Relaxed structures from a DFT study of an O vacancy near the interface of Al2O3 on Si(001)

They can include metastable forms and reference structures, such as a clean host or a free molecule. Learned potentials proposed many of the starting structures, and made any amorphous part.

A periodic cell (Al108H8O185Si208), relaxed in HSE06:
509
Lattice="10.8885 10.8885 0 -10.8885 10.8885 0 0.0498 0.3116 31.9149" pbc="T T T"
O 1.423 4.223 0.082
O -6.871 7.088 0.124
O 4.02 7.087 0.135
O 1.416 15.113 0.089
Si -2.527 2.569 0.548
Si 0.214 5.278 0.541
Si -5.799 5.917 0.537
Si 5.093 5.915 0.546
Si -4.889 10.422 0.503
Si 5.994 10.424 0.531
Si 0.216 16.179 0.547
Si -2.521 13.474 0.56
Si -0.2 0.448 0.68
Si 2.541 3.176 0.721
Si -7.866 8.246 0.722
Si 3.025 8.236 0.749
Si -3.161 8.767 0.665
Si 7.722 8.768 0.673
Si -0.203 11.342 0.699
Si 2.537 14.067 0.727
Si 1.362 6.947 1.821
Si -4.103 6.973 1.846
Si -4.021 12.223 1.841
Si 1.368 17.846 1.817
Si -1.346 4.16 1.886
Si 6.787 6.974 1.855
Si -1.406 9.708 1.901
Si 9.486 9.709 1.897
Si 6.867 12.225 1.854
Si -1.341 15.059 1.897
Si 1.413 1.544 1.981
Si 4.093 4.335 1.99
Si -6.59 9.669 2
Si 4.298 9.664 2.023
Si 1.414 12.436 1.993
Si 4.093 15.228 1.989
Si -2.7 5.594 3.172
Si 0.026 8.317 3.185
Si -8.053 11.039 3.243
Si -5.376 13.726 3.156
Si 5.51 13.729 3.16
Si -2.7 16.486 3.181
Si 0.027 19.208 3.183
Si -0.01 2.857 3.335
Si 2.696 5.654 3.322
Si 2.834 11.04 3.254
Si -0.008 13.751 3.343
Si 2.698 16.549 3.319
Si -5.358 8.268 3.38
Si 5.534 8.264 3.394
Si -2.691 11.033 3.362
Si 8.203 11.031 3.365
Si -4.041 4.219 4.552
Si 1.371 4.247 4.65
Si -1.341 6.961 4.564
Si -9.475 9.675 4.559
Si 1.411 9.672 4.564
Si -6.738 12.428 4.6
Si 4.151 12.43 4.606
Si -4.043 15.105 4.552
Si -1.338 17.853 4.568
Si -1.331 1.505 4.699
Si -6.792 6.961 4.68
Si 4.094 6.956 4.685
Si -4.017 9.645 4.709
Si 6.877 9.645 4.716
Si -1.334 12.395 4.698
Si 1.375 15.141 4.653
Si 0.071 0.129 5.971
Si -2.703 2.9 5.99
Si 2.766 2.878 5.968
Si -5.401 5.566 5.955
Si 0.014 5.62 5.977
Si 5.486 5.562 5.957
Si -8.144 8.343 5.989
Si -2.648 8.288 6.016
Si 2.743 8.34 5.993
Si 0.067 11.018 5.972
Si -5.405 11.054 5.991
Si 5.486 11.053 5.996
Si -2.704 13.788 5.991
Si 2.767 13.769 5.972
Si 0.016 16.511 5.979
Si -2.645 19.178 6.023
Si 1.413 1.504 7.333
Si 4.127 4.229 7.326
Si -1.332 4.254 7.343
Si -4.043 6.929 7.336
Si 6.844 6.926 7.337
Si 1.392 6.97 7.345
Si -6.778 9.694 7.344
Si -1.285 9.671 7.343
Si 4.111 9.691 7.347
Si 9.608 9.674 7.345
Si 1.411 12.393 7.333
Si -1.333 15.142 7.343
Si 4.13 15.121 7.327
Si 1.394 17.862 7.343
Si -4.046 12.413 7.355
Si 6.846 12.415 7.358
Si 0.036 2.871 8.685
Si -2.679 5.601 8.716
Si 2.777 5.598 8.682
Si -5.402 8.318 8.683
Si 0.055 8.332 8.716
Si 5.486 8.314 8.687
Si -8.132 11.038 8.712
Si -2.655 11.04 8.687
Si 2.755 11.038 8.713
Si 8.238 11.043 8.69
Si -5.415 13.777 8.699
Si 0.034 13.759 8.685
Si 5.477 13.78 8.702
Si -2.681 16.487 8.717
Si 2.778 16.49 8.681
Si 0.057 19.222 8.716
Si 1.407 4.236 10.028
Si -4.018 9.675 10.036
Si 6.873 9.674 10.034
Si -6.766 12.405 10.037
Si 4.122 12.407 10.037
Si 1.405 15.128 10.024
Si -1.32 17.879 10.049
Si -1.312 1.515 10.082
Si -4.038 4.238 10.063
Si 4.137 6.948 10.062
Si -6.749 6.953 10.057
Si -1.32 6.99 10.053
Si -9.49 9.686 10.091
Si 1.397 9.684 10.093
Si -1.317 12.4 10.078
Si -4.043 15.123 10.061
Si -2.704 2.87 11.433
Si 2.749 2.854 11.385
Si -5.348 5.628 11.43
Si 0.053 5.623 11.366
Si -8.119 8.306 11.414
Si -2.673 8.332 11.439
Si 2.768 8.303 11.418
Si 8.218 8.33 11.437
Si -5.363 11.074 11.364
Si 5.529 11.074 11.36
Si 2.747 13.749 11.382
Si -2.712 13.751 11.428
Si -5.352 16.507 11.437
Si 0.05 16.512 11.363
Si 0.035 0.15 11.472
Si 0.029 11.038 11.47
Si -1.339 4.301 12.699
Si -6.699 9.694 12.669
Si 4.192 9.695 12.665
Si -6.724 15.074 12.688
Si 4.166 15.087 12.675
Si -1.35 15.185 12.685
Si 1.413 1.524 12.808
Si 1.389 6.942 12.779
Si -3.98 6.975 12.848
Si -1.363 9.694 12.849
Si 9.528 9.695 12.845
Si -4.057 12.385 12.831
Si 1.401 12.421 12.8
Si 6.838 12.387 12.824
Si 1.388 17.836 12.771
Si -3.982 17.862 12.843
Si -0.035 2.952 14.047
Si 2.832 5.527 14.006
Si 2.862 11.01 14.041
Si -0.055 13.844 14.045
Si 2.83 16.423 13.995
Si -5.357 8.43 14.101
Si 5.538 8.433 14.097
Si -8.022 10.996 14.062
Si 5.459 13.782 14.145
Si -2.598 5.585 14.218
Si -0.004 8.286 14.16
Si -5.435 13.768 14.167
Si -2.607 16.461 14.207
Si 0 19.178 14.157
Si -2.737 11.049 14.27
Si 8.156 11.05 14.265
Si -6.727 6.973 15.257
Si 4.171 6.972 15.252
Si 1.455 9.682 15.344
Si 1.437 15.1 15.336
Si 1.451 4.195 15.356
Si -9.434 9.673 15.368
Si -1.372 1.662 15.503
Si -4.038 4.213 15.517
Si 4.098 12.404 15.516
Si -1.396 12.561 15.511
Si -4.052 15.106 15.527
Si -6.779 12.371 15.553
Si -1.28 6.951 15.681
Si -4.115 9.694 15.708
Si 6.776 9.703 15.705
Si -1.284 17.831 15.652
Si 0.478 0.611 16.405
Si 0.471 11.507 16.37
Si 2.144 13.199 16.532
Si -5.177 5.914 16.639
Si 2.688 8.141 16.591
Si -8.718 13.185 16.564
Si 2.69 19.022 16.622
Si 5.712 5.929 16.659
Si 0.521 16.704 16.748
Si 0.535 5.813 16.754
Si -2.904 8.118 17.024
Si 5.587 11.368 17.036
Si -2.944 13.63 17.037
Si 7.983 13.631 17.018
Si -2.884 19.002 16.999
O 1.575 7.036 17.116
Si -5.287 11.325 17.093
O 1.58 17.908 17.157
O -4.026 6.925 17.283
O -4.038 17.846 17.297
O -3.919 12.277 17.502
O 6.993 12.28 17.462
H 0.161 0.325 17.832
H 4.939 5.372 17.786
O -7.271 8.704 17.8
O 3.597 8.704 17.782
H 0.16 11.234 17.805
H 4.933 16.24 17.757
O 2.215 2.38 18.226
O 0.487 5.064 18.211
O 2.109 13.277 18.192
O 0.431 15.939 18.193
O -2.238 19.622 18.331
O -2.363 8.78 18.387
O -2.573 3.334 18.46
O -2.646 14.254 18.468
O 5.108 11.391 18.626
O -5.677 11.266 18.732
Al 1.047 14.529 19.245
Al 1.09 3.643 19.262
O -9.355 10.053 19.283
O 1.448 10.059 19.283
Al -9.231 11.761 19.282
Al 1.548 11.769 19.256
Al 7.085 11.806 19.325
Al 3.703 8.296 19.449
Al -3.855 11.796 19.405
Al -7.121 8.279 19.463
O -5.426 7.617 19.639
O -2.102 11.515 19.611
O 8.832 11.501 19.596
O 2.496 15.569 19.592
O 0.386 2.061 19.687
O 2.511 4.682 19.672
O 0.31 12.966 19.71
Al 1.192 16.953 19.722
Al 1.151 6.057 19.777
O 5.372 7.65 19.751
O 5.408 15.612 19.811
O -2.974 16.522 19.848
O -2.947 5.591 19.877
Al -2.232 9.647 19.932
Al 8.678 9.62 19.872
O -5.44 15.633 19.876
O 2.226 7.495 19.997
O 6.902 10.143 19.991
O 2.281 18.376 19.995
Al -3.21 3.755 20.142
Al -4.605 6.148 20.061
O -0.206 7.216 20.115
Al -3.312 14.695 20.134
Al -4.612 17.112 20.122
O -0.157 18.11 20.054
O -3.96 10.182 20.322
Al 4.376 11.222 20.271
O -4.334 13.19 20.319
O 6.605 13.178 20.273
Al 0.89 19.679 20.336
Al 0.842 8.797 20.356
Al -6.409 11.116 20.437
O 2.842 12.047 20.44
O -7.957 11.957 20.516
Al -1.01 1.58 20.622
Al 3.937 4.459 20.631
O 0.245 4.679 20.563
O 4.193 9.546 20.577
Al 3.906 15.344 20.569
O 0.28 15.6 20.567
Al -1.737 17.53 20.629
Al -1.754 6.611 20.735
O -6.568 9.418 20.704
Al -1.083 12.512 20.661
O -0.724 9.652 20.831
O -0.686 20.522 20.801
Al -4.827 8.733 20.972
Al 5.932 8.969 20.963
O -2.724 19.007 21.018
O -2.804 8.099 21.086
O -1.851 14.051 21.138
O -1.795 3.092 21.172
O 4.163 13.965 21.621
O -6.754 13.937 21.678
O -4.735 6.571 21.813
O 5.123 11.669 21.836
O 6.172 6.553 21.875
O -0.222 0.912 22.027
O -5.622 11.618 21.955
Al 5.86 13.367 22.022
O 3.426 16.41 22.008
Al -0.442 4.368 22.149
O 3.439 5.538 22.065
O 1.371 9.194 22.112
O -0.336 11.843 22.12
Al -8.097 12.806 22.067
Al 2.897 12.777 22.052
Al -5.023 13.386 22.09
O -3.957 14.94 22.077
O 6.953 14.894 22.054
Al -0.465 15.431 22.126
O 1.427 20.089 22.113
O -1.796 16.657 22.208
O -1.794 5.651 22.253
O 1.516 3.127 22.376
O 1.598 14.011 22.361
Al -0.247 10.027 22.545
Al -0.174 20.919 22.502
O -4.608 9.141 22.746
Al -6.192 6.451 22.769
Al 4.701 6.511 22.799
Al 6.538 10.811 22.818
Al -2.593 19.267 22.801
Al -2.674 8.427 22.897
Al -4.155 10.937 22.931
O 7.314 12.464 22.866
O -3.476 12.564 22.912
Al -2.54 14.035 22.94
Al -2.582 3.03 22.976
Al 2.19 4.64 22.987
Al 2.201 15.55 22.969
O 0.753 16.527 23.043
Al -3.636 5.531 23.098
O 0.714 5.558 23.052
Al -3.672 16.473 23.107
O -0.89 8.251 23.164
O -0.841 19.214 23.196
O -6.846 7.963 23.266
O 4.03 8.043 23.284
O 8.156 10.081 23.332
O -2.465 10.203 23.297
O -8.729 11.772 23.34
O 2.162 11.776 23.293
Al 2.378 8.711 23.413
Al -8.4 8.766 23.407
Al 0.503 12.853 23.393
O -0.784 14.155 23.378
O -0.836 3.099 23.46
Al 0.401 1.746 23.556
Al -0.009 6.929 23.935
O -3.267 18.092 23.933
O -3.22 7.119 23.966
O -5.551 13.633 23.989
O 5.255 13.568 23.969
O 5.504 16.414 23.995
Al 0.064 17.897 23.962
O -5.408 16.489 24.063
O 10.639 10.837 24.217
O -2.937 4.288 24.313
Al -5.856 9.182 24.281
O -0.011 10.646 24.306
O -2.896 15.27 24.295
O 2.993 4.117 24.447
O 5.562 10.75 24.407
O 2.985 15.029 24.444
Al 4.769 9.173 24.513
O -5.092 10.826 24.514
O 1.459 7.743 24.568
O 1.518 18.739 24.579
O -7.621 9.779 24.692
Al -6.134 15.092 24.723
Al 4.756 15.055 24.706
O 3.036 9.674 24.827
Al 9.05 10.427 24.831
Al -1.663 10.41 24.889
Al 1.906 11.291 25.044
Al -8.659 11.329 25.094
Al -5.748 12.314 25.095
Al 4.961 12.257 25.063
O 0.964 12.985 25.213
O 1.079 2.01 25.323
O -0.637 6.103 25.356
O -0.597 17.041 25.357
Al -2.022 5.017 25.592
Al 7.387 7.689 25.628
O 3.325 12.387 25.645
Al -1.996 15.968 25.595
Al -3.473 7.644 25.652
O -5.154 8.279 25.651
O 5.695 8.305 25.725
O -2.301 8.992 25.736
O -7.382 12.462 25.687
O 8.569 9.001 25.765
Al 2.304 13.993 25.823
Al 2.349 3.133 25.863
Al 1.963 8.437 26.192
O -2.288 11.441 26.212
O 8.477 11.444 26.181
Al 2.022 19.304 26.217
O -3.159 6.065 26.448
O -9.415 10.206 26.414
O -3.152 17.013 26.432
O 1.353 10.209 26.506
O -6.39 15.21 26.499
O 4.512 15.194 26.484
O 1.858 4.869 26.614
O 5.79 12.806 26.552
O -4.97 12.888 26.582
O 1.856 15.755 26.61
O -1.019 4.186 26.809
O 3.457 7.432 26.773
O -1.019 15.115 26.82
O 3.487 18.297 26.754
Al 0.272 5.719 26.918
Al 0.289 16.628 26.931
Al 3.411 5.697 27.079
Al 3.426 16.561 27.059
O 0.775 7.496 27.18
Al -3.494 12.223 27.192
Al 7.298 12.223 27.174
O 0.813 18.402 27.189
Al -5.676 8.089 27.425
Al -2.661 9.713 27.385
Al 8.225 9.741 27.4
Al 5.204 8.095 27.505
O -3.648 8.253 27.689
Al -10.46 10.852 27.72
O -8.123 13.741 27.723
Al -6.138 13.727 27.687
O 2.748 13.73 27.703
Al 4.718 13.726 27.692
O 7.233 8.287 27.753
Al 0.377 10.826 27.834
Al -1.238 2.943 27.982
O -0.982 9.693 28.03
Al -1.207 13.87 28.01
O -0.935 20.612 27.955
O 7.932 13.516 28.14
Al -3.273 6.555 28.173
O -3.83 10.858 28.223
O -2.909 13.514 28.188
Al -3.26 17.472 28.17
O -0.273 1.501 28.315
O -5.233 6.507 28.257
O 5.653 6.505 28.272
O 7.041 10.877 28.255
O -6.192 9.4 28.384
O 4.676 9.41 28.444
O -0.275 12.404 28.36
Al -0.248 8.1 28.505
O -1.441 17.77 28.53
Al -0.241 19.02 28.483
O -1.463 6.866 28.555
O 0.497 5.207 28.683
O 0.514 16.114 28.689
Al 1.903 4.18 28.794
O 3.324 5.252 28.849
O -6.448 12.219 28.785
O 4.425 12.229 28.812
Al 1.909 15.071 28.785
O 3.334 16.131 28.831
O -9.088 10.934 28.928
O 1.793 10.937 28.98
Al -8.176 12.42 28.955
Al 2.697 12.419 28.957
O -5.27 14.641 28.969
O 5.607 14.636 28.96
Al -5.428 10.728 29.13
Al 5.449 10.745 29.168
O -2.934 5.193 29.292
O -2.916 16.103 29.282
Al 5.003 5.367 29.433
Al 5.009 16.259 29.421
Al -3.583 14.514 29.536
Al 7.291 14.491 29.527
Al -1.084 5.379 29.622
Al -1.066 16.297 29.627
O -1.013 3.478 29.667
O -0.982 14.404 29.694
O 1.64 2.697 29.858
O 0.586 8.581 29.883
O 1.649 13.6 29.861
O 0.564 19.472 29.884
Al -0.031 2.065 30.16
Al -0.023 12.977 30.193
Al -9.492 9.942 30.377
Al 1.402 9.937 30.414
O -5.177 10.895 30.847
O 5.7 10.914 30.88
O -10.49 11.327 31.034
O -5.377 16.443 31.048
O 5.507 16.441 31.04
O 0.397 11.329 31.057
O -0.607 5.977 31.174
H -2.68 8.702 31.201
H 8.192 8.706 31.205
O 7.53 14.026 31.154
O -3.345 14.058 31.165
O -0.604 16.893 31.182
O -8.286 9.61 31.513
H -7.506 13.743 31.547
O 2.6 9.61 31.555
H 3.376 13.743 31.554
O -1.103 1.989 31.888
O -1.096 12.891 31.901
